Relaxed structures from a DFT study of the Σ49 (9-14)[11-2] symmetric tilt grain boundary in fcc Rh

They can include metastable forms and reference structures, such as a clean host or a free molecule. Learned potentials proposed many of the starting structures, and made any amorphous part.

One form of the boundary (Rh130), relaxed in r2SCAN:
130
Lattice="4.6548 0 0 -1.5516 15.36 0 0 0 25.678" pbc="T T T"
Rh 1.46 11.969 0.027
Rh 3.8 2.557 0.146
Rh -0.1 8.535 0.381
Rh 0.682 14.475 0.597
Rh 3.021 5.072 0.743
Rh -0.86 11.033 0.987
Rh 1.474 1.613 1.131
Rh 2.238 7.587 1.284
Rh 3.006 13.537 1.592
Rh 0.687 4.119 1.703
Rh 1.455 10.106 1.938
Rh 3.79 0.679 2.131
Rh -0.107 6.656 2.262
Rh 0.7 12.583 2.523
Rh 3.053 3.15 2.622
Rh -0.885 9.167 2.915
Rh -0.069 15.125 3.093
Rh 2.232 5.747 3.19
Rh 2.982 11.607 3.541
Rh 0.68 2.196 3.631
Rh 1.47 8.205 3.713
Rh 2.237 14.195 4.132
Rh -0.107 4.834 4.212
Rh 0.631 10.73 4.538
Rh 2.984 1.279 4.702
Rh 3.682 7.284 4.777
Rh -0.143 13.263 4.837
Rh 2.168 3.857 4.857
Rh 0.007 2.854 6.031
Rh 0.82 8.67 6.002
Rh 2.363 12.252 6.032
Rh 0.752 0.242 6.127
Rh 1.603 6.125 6.149
Rh 3.191 9.711 6.559
Rh 2.408 3.716 7.175
Rh 0.095 13.173 7.206
Rh 3.936 7.073 7.292
Rh 3.132 1.148 7.362
Rh 0.878 10.667 7.581
Rh 0.078 4.657 7.899
Rh 2.419 14.094 7.962
Rh 1.679 8.07 8.262
Rh 0.839 2.069 8.407
Rh 3.19 11.55 8.562
Rh 2.413 5.603 8.879
Rh 0.1 15.006 8.999
Rh -0.676 9.048 9.141
Rh 3.211 3.023 9.463
Rh 0.884 12.487 9.578
Rh 0.103 6.539 9.798
Rh 3.981 0.568 9.956
Rh 1.654 9.989 10.114
Rh 0.864 3.985 10.375
Rh 3.193 13.427 10.497
Rh 2.426 7.47 10.747
Rh 1.649 1.489 10.94
Rh -0.673 10.914 11.079
Rh 3.201 4.942 11.317
Rh 0.865 14.366 11.487
Rh 0.082 8.425 11.651
Rh 3.984 2.435 11.944
Rh 1.65 11.852 12.059
Rh 0.875 5.88 12.273
Rh -1.461 15.306 12.475
Rh 2.412 9.362 12.622
Rh 1.643 3.391 12.866
Rh -0.696 12.803 12.985
Rh 3.203 6.825 13.22
Rh 2.421 0.885 13.436
Rh 0.083 10.288 13.582
Rh 3.963 4.327 13.826
Rh 1.629 13.747 13.97
Rh 0.865 7.773 14.123
Rh 0.097 1.823 14.431
Rh 2.416 11.241 14.542
Rh 1.648 5.254 14.777
Rh -0.687 14.681 14.97
Rh 3.21 8.704 15.101
Rh 2.403 2.777 15.362
Rh 0.05 12.21 15.461
Rh 3.988 6.193 15.754
Rh 3.172 0.235 15.932
Rh 0.872 9.613 16.029
Rh 0.121 3.753 16.38
Rh 2.423 13.164 16.47
Rh 1.633 7.155 16.552
Rh 0.866 1.165 16.971
Rh 3.21 10.526 17.051
Rh 2.472 4.63 17.377
Rh 0.119 14.081 17.541
Rh -0.579 8.076 17.616
Rh 3.247 2.097 17.676
Rh 0.936 11.503 17.696
Rh 2.283 6.69 18.841
Rh 0.74 3.108 18.871
Rh 3.096 12.506 18.87
Rh 1.5 9.235 18.988
Rh 2.351 15.118 18.966
Rh -0.087 5.649 19.398
Rh 3.009 2.187 20.045
Rh 0.695 11.644 20.014
Rh -0.833 8.287 20.131
Rh -0.029 14.212 20.201
Rh 2.225 4.693 20.42
Rh 3.025 10.703 20.738
Rh 0.684 1.266 20.801
Rh 1.424 7.29 21.101
Rh 2.264 13.291 21.246
Rh -0.087 3.81 21.401
Rh 0.691 9.757 21.718
Rh 3.003 0.354 21.838
Rh 3.78 6.312 21.98
Rh -0.107 12.337 22.302
Rh 2.219 2.873 22.417
Rh 3 8.821 22.637
Rh -0.877 14.792 22.795
Rh 1.45 5.371 22.953
Rh 2.239 11.375 23.214
Rh -0.09 1.933 23.336
Rh 0.677 7.89 23.586
Rh 1.454 13.871 23.779
Rh 3.776 4.446 23.918
Rh -0.098 10.418 24.156
Rh 2.238 0.994 24.326
Rh 3.021 6.935 24.49
Rh -0.88 12.925 24.783
Rh 1.453 3.508 24.898
Rh 2.228 9.48 25.112
Rh 4.564 0.054 25.314
Rh 0.692 5.998 25.461

One form of the boundary (Rh130), relaxed in r2SCAN:
130
Lattice="4.6548 0 0 -1.5516 15.36 0 0 0 25.6831" pbc="T T T"
Rh 2.622 7.282 0.036
Rh -1.274 13.263 0.248
Rh 1.058 3.82 0.443
Rh 1.848 9.825 0.62
Rh 4.168 0.389 0.827
Rh 0.298 6.341 1.005
Rh 1.066 12.314 1.16
Rh 3.402 2.877 1.382
Rh -0.487 8.865 1.59
Rh 0.273 14.81 1.788
Rh 2.619 5.417 1.966
Rh 3.382 11.385 2.159
Rh 1.078 1.923 2.356
Rh 1.86 7.926 2.49
Rh 2.592 13.87 2.787
Rh 0.303 4.469 2.929
Rh 1.072 10.481 3.093
Rh 3.36 0.928 3.401
Rh -0.494 6.989 3.489
Rh 0.287 12.935 3.615
Rh 2.653 3.496 3.805
Rh 3.394 9.583 4.125
Rh 1.027 0.032 4.375
Rh 1.847 6.113 4.486
Rh 0.241 2.53 4.741
Rh 2.494 12.028 4.72
Rh 1.032 8.612 4.803
Rh 4.136 5.127 5.455
Rh -0.329 13.389 5.948
Rh 2.716 1.55 5.981
Rh 1.789 4.086 6.036
Rh 3.509 7.629 5.979
Rh 0.442 10.828 6.141
Rh 2.036 14.38 6.606
Rh 0.419 2.365 7.238
Rh 1.244 8.418 7.166
Rh 2.784 11.767 7.259
Rh 2.066 5.983 7.552
Rh -0.275 15.305 7.64
Rh 3.577 9.362 7.91
Rh 2.829 3.343 8.164
Rh 0.506 12.755 8.245
Rh -0.278 6.798 8.477
Rh 3.56 0.827 8.643
Rh 1.266 10.299 8.893
Rh 0.474 4.305 9.034
Rh 2.812 13.711 9.172
Rh 2.063 7.762 9.52
Rh 1.266 1.767 9.652
Rh -1.051 11.239 9.815
Rh 2.827 5.261 10.015
Rh 0.481 14.628 10.184
Rh -0.282 8.72 10.416
Rh 3.601 2.712 10.603
Rh 1.268 12.158 10.769
Rh 0.501 6.176 10.981
Rh 4.372 0.213 11.13
Rh 2.048 9.669 11.372
Rh 1.26 3.669 11.533
Rh -1.074 13.1 11.713
Rh 2.825 7.122 11.964
Rh 2.05 1.148 12.125
Rh -0.282 10.599 12.332
Rh 3.589 4.611 12.493
Rh 1.258 14.035 12.706
Rh 0.481 8.078 12.877
Rh 4.377 2.097 13.089
Rh 2.045 11.54 13.285
Rh 1.255 5.535 13.461
Rh -1.065 14.971 13.669
Rh 2.805 9.019 13.846
Rh 2.037 3.046 14.001
Rh -0.299 12.483 14.223
Rh 3.59 6.495 14.431
Rh 2.83 0.55 14.629
Rh 0.484 9.943 14.808
Rh -0.279 3.975 15
Rh 2.025 13.438 15.198
Rh 1.243 7.434 15.331
Rh 0.512 1.49 15.629
Rh 2.8 10.891 15.77
Rh 2.031 4.879 15.935
Rh -0.257 14.432 16.243
Rh 3.597 8.371 16.33
Rh 2.816 2.425 16.457
Rh 0.45 11.864 16.647
Rh -0.291 5.777 16.966
Rh 2.076 15.328 17.216
Rh 1.256 9.247 17.327
Rh 0.609 3.332 17.562
Rh 2.071 6.748 17.645
Rh 2.863 12.83 17.583
Rh -1.032 10.233 18.297
Rh 3.432 1.971 18.79
Rh -0.405 7.731 18.82
Rh 0.387 13.81 18.822
Rh 1.314 11.274 18.878
Rh 2.661 4.533 18.983
Rh 1.067 0.98 19.448
Rh 1.859 6.942 20.008
Rh 0.319 3.593 20.101
Rh 2.684 12.995 20.08
Rh 1.037 9.377 20.394
Rh 3.378 0.055 20.481
Rh -0.473 5.998 20.752
Rh 0.274 12.017 21.005
Rh 2.597 2.605 21.086
Rh 3.381 8.562 21.318
Rh -0.457 14.533 21.485
Rh 1.837 5.061 21.735
Rh 2.629 11.055 21.875
Rh 0.291 1.649 22.013
Rh 1.04 7.598 22.361
Rh 1.837 13.593 22.494
Rh 4.154 4.121 22.657
Rh 0.276 10.099 22.856
Rh 2.622 0.732 23.026
Rh 3.385 6.64 23.257
Rh -0.497 12.648 23.444
Rh 1.835 3.202 23.611
Rh 2.603 9.184 23.822
Rh -1.269 15.147 23.972
Rh 1.055 5.691 24.213
Rh 1.843 11.691 24.375
Rh 4.177 2.26 24.554
Rh 0.278 8.238 24.806
Rh 1.053 14.212 24.966
Rh 3.385 4.761 25.174
Rh -0.486 10.749 25.335
Rh 1.845 1.325 25.547

One form of the boundary (Rh130), relaxed in r2SCAN:
130
Lattice="4.6548 0 0 -1.5516 15.36 0 0 0 25.6779" pbc="T T T"
Rh 3.186 0.744 0.216
Rh 3.969 6.685 0.38
Rh 0.099 12.621 0.55
Rh 2.431 3.233 0.788
Rh 3.201 9.169 0.927
Rh -0.676 15.149 1.12
Rh 1.642 5.747 1.37
Rh 2.416 11.665 1.493
Rh 0.103 2.309 1.754
Rh 0.878 8.247 1.911
Rh 1.655 14.218 2.069
Rh 3.988 4.806 2.289
Rh 0.108 10.703 2.404
Rh 2.427 1.367 2.726
Rh 3.204 7.325 2.868
Rh -0.69 13.282 2.988
Rh 1.639 3.87 3.305
Rh 2.391 9.749 3.46
Rh 0.128 0.39 3.606
Rh 0.868 6.413 3.905
Rh 1.63 12.336 3.968
Rh 3.982 2.987 4.285
Rh 0.029 8.828 4.505
Rh 0.833 14.753 4.576
Rh 3.198 5.493 4.662
Rh -0.694 11.395 4.692
Rh 1.64 2.031 5.308
Rh 2.304 7.921 5.739
Rh 3.156 13.804 5.717
Rh 0.811 4.572 5.835
Rh 1.559 10.533 5.836
Rh 3.924 0.989 5.865
Rh 2.959 5.583 7.03
Rh -0.936 11.538 7.01
Rh 0.578 14.965 7.09
Rh -0.12 8.959 7.165
Rh 3.733 3.05 7.329
Rh 0.685 6.515 7.735
Rh 1.444 12.515 7.654
Rh 4.573 0.525 8.155
Rh 2.231 9.877 8.236
Rh 1.43 3.927 8.326
Rh -0.872 13.428 8.677
Rh 3.034 7.446 8.774
Rh 2.218 1.487 8.952
Rh -0.05 10.831 9.245
Rh 3.802 4.904 9.344
Rh 1.444 14.336 9.605
Rh 0.686 8.36 9.736
Rh -0.097 2.426 9.93
Rh 2.238 11.799 10.164
Rh 1.454 5.858 10.275
Rh -0.865 15.268 10.584
Rh 3.025 9.294 10.736
Rh 2.243 3.354 10.88
Rh -0.083 12.753 11.124
Rh 3.785 6.795 11.27
Rh 3.003 0.856 11.486
Rh 0.696 10.238 11.721
Rh -0.093 4.29 11.84
Rh 2.242 13.678 12.084
Rh 1.46 7.734 12.231
Rh 0.676 1.801 12.433
Rh 3.004 11.189 12.647
Rh 2.222 5.245 12.763
Rh -0.083 14.616 13.055
Rh -0.866 8.675 13.219
Rh 3.004 2.739 13.389
Rh 0.672 12.127 13.627
Rh -0.098 6.191 13.766
Rh 3.779 0.211 13.959
Rh 1.461 9.613 14.209
Rh 0.687 3.695 14.332
Rh 3.001 13.051 14.592
Rh 2.225 7.113 14.75
Rh 1.448 1.142 14.908
Rh -0.885 10.554 15.128
Rh 2.995 4.657 15.243
Rh 0.676 13.993 15.565
Rh -0.1 8.035 15.707
Rh 3.793 2.078 15.827
Rh 1.464 11.49 16.144
Rh 0.712 5.611 16.299
Rh 2.975 14.97 16.445
Rh 2.235 8.947 16.744
Rh 1.473 3.024 16.807
Rh -0.878 12.373 17.124
Rh 3.074 6.532 17.344
Rh 2.27 0.607 17.415
Rh 3.797 3.965 17.531
Rh -0.095 9.867 17.501
Rh 1.463 13.329 18.147
Rh -0.052 1.556 18.556
Rh 0.799 7.439 18.578
Rh 1.544 4.827 18.675
Rh 2.292 10.788 18.674
Rh -0.821 14.371 18.704
Rh 4.04 3.822 19.849
Rh 2.525 0.395 19.929
Rh 0.144 9.777 19.869
Rh 3.223 6.401 20.004
Rh -0.63 12.31 20.168
Rh 1.659 2.845 20.493
Rh 2.418 8.845 20.574
Rh -1.47 14.835 20.994
Rh 0.872 5.483 21.075
Rh 1.673 11.433 21.165
Rh 3.975 1.932 21.515
Rh 0.069 7.914 21.613
Rh 0.886 13.873 21.791
Rh 3.154 4.529 22.083
Rh -0.699 10.456 22.183
Rh 1.659 1.024 22.444
Rh 2.417 7 22.575
Rh 3.2 12.934 22.769
Rh 0.865 3.561 23.003
Rh 1.65 9.502 23.114
Rh 3.969 0.092 23.423
Rh 0.078 6.066 23.575
Rh 0.86 12.006 23.719
Rh 3.187 2.607 23.963
Rh -0.681 8.565 24.109
Rh 0.1 14.504 24.325
Rh 2.407 5.122 24.56
Rh 3.196 11.07 24.679
Rh 0.861 1.682 24.923
Rh 1.643 7.626 25.07
Rh 2.427 13.559 25.272
Rh 0.099 4.171 25.486
Rh 0.881 10.115 25.601

One form of the boundary (Rh128), relaxed in r2SCAN:
128
Lattice="4.6548 0 0 -1.5516 15.36 0 0 0 25.2462" pbc="T T T"
Rh 0.212 8.197 0.074
Rh 0.989 14.148 0.103
Rh 3.307 4.726 0.457
Rh -0.556 10.723 0.549
Rh 1.752 1.261 0.805
Rh 2.548 7.239 0.984
Rh -1.324 13.219 1.085
Rh 0.971 3.784 1.413
Rh 1.778 9.778 1.539
Rh 4.089 0.328 1.73
Rh 0.219 6.292 1.948
Rh 1.008 12.287 2.061
Rh 3.307 2.842 2.351
Rh -0.548 8.835 2.503
Rh 0.215 14.747 2.663
Rh 2.533 5.349 2.944
Rh 3.341 11.357 3.039
Rh 0.985 1.925 3.3
Rh 1.808 7.844 3.422
Rh 2.561 13.808 3.626
Rh 0.195 4.423 3.93
Rh 1.031 10.455 3.99
Rh 3.312 0.955 4.208
Rh -0.572 6.882 4.434
Rh 0.252 12.875 4.62
Rh 2.52 3.503 4.881
Rh 3.345 9.502 4.975
Rh 0.98 0.006 5.149
Rh 1.723 5.988 5.523
Rh 2.571 11.938 5.546
Rh 0.952 8.564 5.655
Rh 0.159 2.517 5.78
Rh 1.774 14.431 6.138
Rh 2.494 1.546 6.644
Rh 4.007 5.007 6.627
Rh 3.477 7.629 6.815
Rh 0.393 10.927 6.832
Rh -0.562 13.594 7.003
Rh 1.559 3.73 7.536
Rh 0.183 0.612 7.73
Rh 1.286 8.539 7.963
Rh 2.748 11.736 8.078
Rh 2.065 6.05 8.255
Rh 3.794 2.814 8.53
Rh 0.975 15.258 8.58
Rh 3.622 9.424 8.691
Rh 0.545 12.714 9.063
Rh -0.261 6.844 9.203
Rh 1.301 10.342 9.72
Rh 0.587 4.418 9.82
Rh 2.871 13.842 9.804
Rh 1.34 1.82 10.073
Rh 2.099 7.782 10.251
Rh -1.01 11.282 10.615
Rh 2.904 5.289 10.696
Rh 0.527 14.668 10.955
Rh 3.656 2.752 11.166
Rh -0.237 8.743 11.164
Rh 1.349 12.215 11.564
Rh 0.569 6.222 11.708
Rh 4.442 0.277 11.776
Rh 2.114 9.697 12.122
Rh 1.344 3.679 12.182
Rh -0.996 13.154 12.468
Rh 2.114 1.212 12.726
Rh 2.891 7.163 12.697
Rh -0.204 10.634 13.08
Rh 3.66 4.637 13.172
Rh 1.351 14.099 13.428
Rh 0.555 8.121 13.607
Rh 4.427 2.141 13.709
Rh 2.132 11.576 14.036
Rh 1.326 5.582 14.162
Rh -0.986 15.032 14.353
Rh 2.884 9.068 14.571
Rh 2.095 3.073 14.684
Rh -0.204 12.518 14.974
Rh 3.651 6.525 15.126
Rh 2.888 0.613 15.286
Rh 0.57 10.011 15.567
Rh -0.238 4.003 15.662
Rh 2.118 13.435 15.923
Rh 1.295 7.516 16.045
Rh 0.542 1.552 16.249
Rh 2.072 4.905 16.613
Rh 2.908 10.937 16.553
Rh -0.209 14.405 16.831
Rh 3.675 8.478 17.057
Rh 2.851 2.485 17.243
Rh 0.583 11.857 17.504
Rh -0.242 5.858 17.598
Rh 2.123 15.354 17.772
Rh 1.38 9.372 18.146
Rh 0.533 3.422 18.169
Rh 2.151 6.796 18.278
Rh 2.944 12.843 18.403
Rh 1.329 0.93 18.761
Rh -0.904 10.353 19.25
Rh 0.609 13.814 19.267
Rh -0.374 7.731 19.438
Rh 2.71 4.433 19.455
Rh 3.665 1.766 19.626
Rh 1.544 11.63 20.159
Rh 2.921 14.748 20.353
Rh 1.818 6.821 20.586
Rh 0.355 3.624 20.701
Rh 1.038 9.31 20.879
Rh 2.129 0.102 21.203
Rh -0.691 12.546 21.153
Rh -0.519 5.936 21.315
Rh 2.558 2.646 21.686
Rh 3.364 8.516 21.826
Rh 1.802 5.018 22.343
Rh 0.232 1.518 22.427
Rh 2.516 10.942 22.443
Rh 1.764 13.54 22.696
Rh 1.004 7.578 22.874
Rh 4.113 4.078 23.238
Rh 0.199 10.071 23.319
Rh 2.577 0.692 23.578
Rh 3.341 6.617 23.788
Rh -0.552 12.608 23.789
Rh 1.755 3.145 24.187
Rh 2.534 9.138 24.331
Rh -1.339 15.083 24.399
Rh 0.99 5.663 24.745
Rh 1.759 11.681 24.805
Rh 4.099 2.206 25.091

The cleaved cell (Rh130, net moment 2 μB), relaxed in r2SCAN:
130
Lattice="4.6548 0 0 -1.5516 15.36 0 0 0 38.678" pbc="T T F"
Rh 0.871 8.68 6.941
Rh 0.096 2.738 7.131
Rh 2.431 12.141 7.291
Rh 1.643 6.201 7.48
Rh 0.874 0.256 7.664
Rh 3.203 9.639 7.784
Rh 2.428 3.697 7.977
Rh 0.101 13.11 8.163
Rh -0.682 7.113 8.285
Rh 3.21 1.155 8.476
Rh 0.865 10.599 8.662
Rh 0.097 4.633 8.871
Rh 2.424 14.041 9.037
Rh 1.679 8.07 9.3
Rh 0.908 2.122 9.483
Rh 3.222 11.532 9.662
Rh 2.45 5.559 9.873
Rh 0.129 14.969 10.059
Rh -0.651 9.017 10.246
Rh 3.23 3.06 10.444
Rh 0.899 12.466 10.623
Rh 0.12 6.498 10.812
Rh 4.005 0.555 11.002
Rh 1.67 9.958 11.185
Rh 0.888 3.98 11.395
Rh 3.209 13.405 11.57
Rh 2.438 7.433 11.773
Rh 1.668 1.48 11.966
Rh -0.667 10.894 12.145
Rh 3.208 4.928 12.338
Rh 0.878 14.36 12.533
Rh 0.095 8.398 12.703
Rh 3.99 2.436 12.939
Rh 1.652 11.848 13.103
Rh 0.874 5.868 13.299
Rh -1.452 15.304 13.51
Rh 2.422 9.339 13.675
Rh 1.654 3.377 13.892
Rh -0.683 12.79 14.043
Rh 3.21 6.806 14.26
Rh 2.438 0.877 14.476
Rh 0.1 10.269 14.647
Rh 3.978 4.305 14.864
Rh 1.649 13.737 15.025
Rh 0.876 7.755 15.168
Rh 0.109 1.813 15.457
Rh 2.427 11.222 15.595
Rh 1.659 5.235 15.801
Rh -0.671 14.676 16.012
Rh 3.221 8.685 16.153
Rh 2.415 2.763 16.395
Rh 0.058 12.198 16.509
Rh 4.001 6.171 16.79
Rh 3.185 0.223 16.978
Rh 0.884 9.582 17.091
Rh 0.138 3.736 17.411
Rh 2.44 13.153 17.51
Rh 1.651 7.122 17.582
Rh 0.879 1.157 18.012
Rh 3.228 10.496 18.12
Rh 2.498 4.625 18.429
Rh 0.138 14.071 18.591
Rh 3.259 2.087 18.715
Rh -0.554 8.028 18.667
Rh 0.954 11.491 18.735
Rh 0.728 3.132 19.91
Rh 2.248 6.704 19.885
Rh 3.079 12.53 19.916
Rh 1.481 9.248 20.044
Rh 2.329 15.14 20.04
Rh -0.125 5.666 20.433
Rh 0.667 11.662 21.05
Rh 2.986 2.221 21.083
Rh 3.794 8.301 21.172
Rh -0.051 14.235 21.239
Rh 2.192 4.717 21.471
Rh 0.663 1.296 21.844
Rh 3 10.717 21.773
Rh 1.394 7.313 22.149
Rh 2.239 13.306 22.295
Rh -0.117 3.837 22.454
Rh 0.66 9.778 22.764
Rh 2.984 0.383 22.878
Rh 3.75 6.34 23.037
Rh -0.13 12.353 23.341
Rh 2.195 2.902 23.464
Rh 2.974 8.837 23.677
Rh -0.893 14.817 23.823
Rh 1.425 5.394 23.995
Rh 2.215 11.385 24.249
Rh -0.118 1.961 24.382
Rh 0.646 7.908 24.635
Rh 1.435 13.897 24.809
Rh 3.748 4.478 24.967
Rh -0.131 10.435 25.21
Rh 2.206 1.028 25.375
Rh 2.98 6.968 25.567
Rh -0.9 12.951 25.807
Rh 1.426 3.538 25.948
Rh 2.198 9.489 26.16
Rh 4.54 0.082 26.342
Rh 0.66 6.017 26.525
Rh 1.439 11.982 26.742
Rh 3.772 2.58 26.894
Rh -0.122 8.534 27.115
Rh 0.667 14.495 27.299
Rh 3 5.092 27.479
Rh -0.879 11.053 27.699
Rh 1.456 1.646 27.861
Rh 2.224 7.596 28.051
Rh 3 13.569 28.266
Rh 0.682 4.149 28.423
Rh 1.451 10.102 28.635
Rh 3.785 0.709 28.809
Rh -0.106 6.662 29.009
Rh 0.679 12.625 29.216
Rh 3.012 3.211 29.373
Rh -0.909 9.175 29.648
Rh -0.123 15.138 29.823
Rh 2.193 5.731 30.008
Rh 2.977 11.652 30.225
Rh 0.654 2.26 30.391
Rh 1.426 8.239 30.513
Rh 2.205 14.204 30.717
Rh -0.121 4.775 30.891
Rh 0.641 10.75 31.028
Rh 2.978 1.35 31.205
Rh 3.76 7.266 31.384
Rh -0.131 13.24 31.566
Rh 2.209 3.823 31.737

The cleaved cell (Rh130, net moment 5.6 μB), relaxed in r2SCAN:
130
Lattice="4.6548 0 0 -1.5516 15.36 0 0 0 38.678" pbc="T T F"
Rh 0.87 8.666 6.482
Rh 2.433 12.129 6.855
Rh 1.635 6.19 7.05
Rh 3.206 9.624 7.325
Rh 2.415 3.705 7.608
Rh 0.106 13.056 7.723
Rh -0.688 7.101 7.82
Rh 3.204 1.19 8.144
Rh 0.863 10.584 8.201
Rh 0.101 4.589 8.399
Rh 2.441 14.065 8.58
Rh 1.681 8.07 8.846
Rh 0.892 2.095 8.958
Rh 3.22 11.517 9.209
Rh 2.465 5.551 9.422
Rh 0.108 14.973 9.535
Rh -0.648 9.007 9.786
Rh 3.243 3.039 9.973
Rh 0.907 12.458 10.16
Rh 0.124 6.5 10.354
Rh 4.01 0.539 10.529
Rh 1.678 9.939 10.73
Rh 0.894 3.974 10.927
Rh 3.226 13.41 11.088
Rh 2.444 7.421 11.312
Rh 1.673 1.469 11.498
Rh -0.65 10.894 11.673
Rh 3.215 4.915 11.875
Rh 0.885 14.344 12.065
Rh 0.103 8.378 12.234
Rh 3.998 2.426 12.47
Rh 1.662 11.836 12.635
Rh 0.879 5.845 12.827
Rh -1.446 15.296 13.036
Rh 2.43 9.333 13.213
Rh 1.659 3.37 13.422
Rh -0.68 12.782 13.569
Rh 3.213 6.799 13.799
Rh 2.437 0.873 13.985
Rh 0.105 10.257 14.177
Rh 3.982 4.294 14.399
Rh 1.653 13.734 14.539
Rh 0.879 7.741 14.701
Rh 0.114 1.803 14.992
Rh 2.436 11.212 15.128
Rh 1.664 5.223 15.337
Rh -0.663 14.668 15.547
Rh 3.229 8.676 15.682
Rh 2.419 2.753 15.928
Rh 0.066 12.193 16.039
Rh 4.008 6.161 16.322
Rh 3.188 0.218 16.495
Rh 0.891 9.575 16.625
Rh 0.141 3.727 16.944
Rh 2.438 13.145 17.027
Rh 1.659 7.111 17.111
Rh 0.882 1.146 17.544
Rh 3.233 10.488 17.652
Rh 2.503 4.617 17.963
Rh 0.145 14.064 18.115
Rh 3.265 2.071 18.247
Rh -0.546 8.021 18.199
Rh 0.959 11.484 18.262
Rh 0.733 3.136 19.439
Rh 2.249 6.704 19.416
Rh 3.079 12.534 19.444
Rh 1.481 9.246 19.576
Rh 2.315 15.143 19.608
Rh -0.125 5.668 19.965
Rh 2.991 2.237 20.614
Rh 0.671 11.666 20.577
Rh 3.795 8.303 20.701
Rh -0.047 14.239 20.763
Rh 2.193 4.724 21.009
Rh 3.003 10.719 21.299
Rh 0.671 1.305 21.376
Rh 1.396 7.317 21.681
Rh 2.248 13.307 21.818
Rh -0.115 3.843 21.991
Rh 0.662 9.781 22.294
Rh 2.992 0.386 22.394
Rh 3.75 6.344 22.571
Rh -0.129 12.352 22.873
Rh 2.198 2.91 22.998
Rh 2.976 8.843 23.205
Rh -0.891 14.823 23.358
Rh 1.427 5.403 23.534
Rh 2.214 11.388 23.779
Rh -0.114 1.966 23.918
Rh 0.65 7.917 24.167
Rh 1.442 13.898 24.323
Rh 3.752 4.483 24.505
Rh -0.128 10.441 24.739
Rh 2.215 1.027 24.884
Rh 2.983 6.972 25.107
Rh -0.897 12.954 25.333
Rh 1.428 3.541 25.481
Rh 2.2 9.494 25.696
Rh 4.543 0.085 25.87
Rh 0.661 6.035 26.057
Rh 1.439 11.993 26.27
Rh 3.772 2.587 26.428
Rh -0.121 8.546 26.645
Rh 0.668 14.503 26.83
Rh 3.002 5.097 27.013
Rh -0.885 11.048 27.222
Rh 1.461 1.651 27.392
Rh 2.227 7.598 27.588
Rh 2.991 13.565 27.794
Rh 0.682 4.152 27.963
Rh 1.449 10.113 28.174
Rh 3.789 0.716 28.344
Rh -0.104 6.652 28.555
Rh 0.686 12.622 28.742
Rh 3.012 3.223 28.905
Rh -0.905 9.181 29.188
Rh -0.082 15.131 29.281
Rh 2.198 5.732 29.544
Rh 0.68 2.289 29.845
Rh 2.986 11.664 29.758
Rh 1.433 8.242 30.046
Rh 2.202 14.177 30.316
Rh -0.111 4.812 30.467
Rh 0.642 10.761 30.56
Rh 2.972 1.308 30.882
Rh 3.76 7.275 30.924
Rh -0.14 13.284 31.105
Rh 2.205 3.802 31.354
Rh 0.651 0.411 31.652
Rh -0.127 2.892 32.196
